Relaxed structures from a DFT study of gaseous BF3(PMe3); name: trifluoro(trimethylphosphine)boron

They can include metastable forms and fragments. An ion may have rearranged or come apart. Learned potentials proposed many of the starting structures.

The neutral form of BF3(PMe3) (1 B, 3 C, 3 F, 9 H and 1 P atoms, singlet), relaxed in ωB97X-D3(BJ):
17
pbc="F F F"
B -1.426 0.142 1.45
F -1.956 -1.131 1.581
F -0.748 0.572 2.581
F -2.339 1.069 0.972
C 1.307 -1.164 0.445
P 0 -0.003 -0.002
C 0.799 1.585 -0.32
C -0.68 -0.565 -1.578
H 0.858 -2.154 0.612
H 1.765 -0.832 1.388
H 2.078 -1.233 -0.337
H 0.032 2.309 -0.631
H 1.252 1.944 0.615
H 1.571 1.504 -1.099
H -1.15 -1.548 -1.429
H 0.096 -0.638 -2.353
H -1.459 0.143 -1.898

The cation of BF3(PMe3) (1 B, 3 C, 3 F, 9 H and 1 P atoms, charge +1, doublet), relaxed in ωB97X-D3(BJ):
17
pbc="F F F"
B -2.581 0.475 1.931
F -2.367 -0.814 1.734
F -3.463 0.909 2.785
F -1.848 1.329 1.216
C 1.965 -1.282 -0.07
P 0.569 -0.163 -0.102
C 1.058 1.537 -0.358
C -0.702 -0.697 -1.241
H 1.621 -2.302 0.152
H 2.686 -0.96 0.695
H 2.454 -1.27 -1.06
H 0.175 2.188 -0.289
H 1.794 1.832 0.403
H 1.511 1.632 -1.36
H -1.067 -1.692 -0.951
H -0.272 -0.745 -2.256
H -1.533 0.022 -1.228

The neutral form of BF2(PMe3) (1 B, 3 C, 2 F, 9 H and 1 P atoms, doublet), relaxed in ωB97X-D3(BJ):
16
pbc="F F F"
B 0.503 1.721 1.08
F 1.437 1.606 2.072
F -0.446 2.69 1.248
C -0.819 0.649 -1.386
P 0.02 0.152 0.14
C 1.55 -0.71 -0.299
C -1.05 -1.231 0.736
H -0.162 1.301 -1.976
H -1.725 1.214 -1.121
H -1.103 -0.233 -1.978
H 1.332 -1.632 -0.858
H 2.086 -0.964 0.627
H 2.188 -0.049 -0.9
H -1.155 -2.025 -0.02
H -2.045 -0.832 0.984
H -0.609 -1.655 1.65

The cation of BF2(PMe3) (1 B, 3 C, 2 F, 9 H and 1 P atoms, charge +1, singlet), relaxed in ωB97X-D3(BJ):
16
pbc="F F F"
B -1.139 -1.572 -0.544
F -2.311 -1.709 0.012
F -0.663 -2.427 -1.407
C -1.091 1.391 0.227
P -0.034 -0.035 -0.03
C 1.171 0.288 -1.317
C 0.802 -0.452 1.503
H -0.48 2.242 0.563
H -1.845 1.157 0.993
H -1.599 1.657 -0.711
H 1.784 -0.61 -1.48
H 1.819 1.123 -1.012
H 0.657 0.548 -2.254
H 1.444 -1.333 1.354
H 1.425 0.4 1.818
H 0.061 -0.668 2.287

The anion of BF2(PMe3) (1 B, 3 C, 2 F, 9 H and 1 P atoms, charge -1, singlet), relaxed in ωB97X-D3(BJ):
16
pbc="F F F"
B 2.054 -0.904 -1.86
F 1.101 -0.333 -2.709
F 3.047 -1.386 -2.7
C -1.574 -0.764 -0.139
P -1.136 0.486 1.138
C 0.357 -0.32 1.846
C -0.319 1.734 0.062
H -0.696 -1.019 -0.755
H -1.954 -1.673 0.354
H -2.373 -0.367 -0.784
H 1.064 -0.609 1.047
H 0.852 0.374 2.545
H 0.055 -1.215 2.414
H 0.146 2.511 0.69
H 0.451 1.264 -0.571
H -1.074 2.22 -0.577
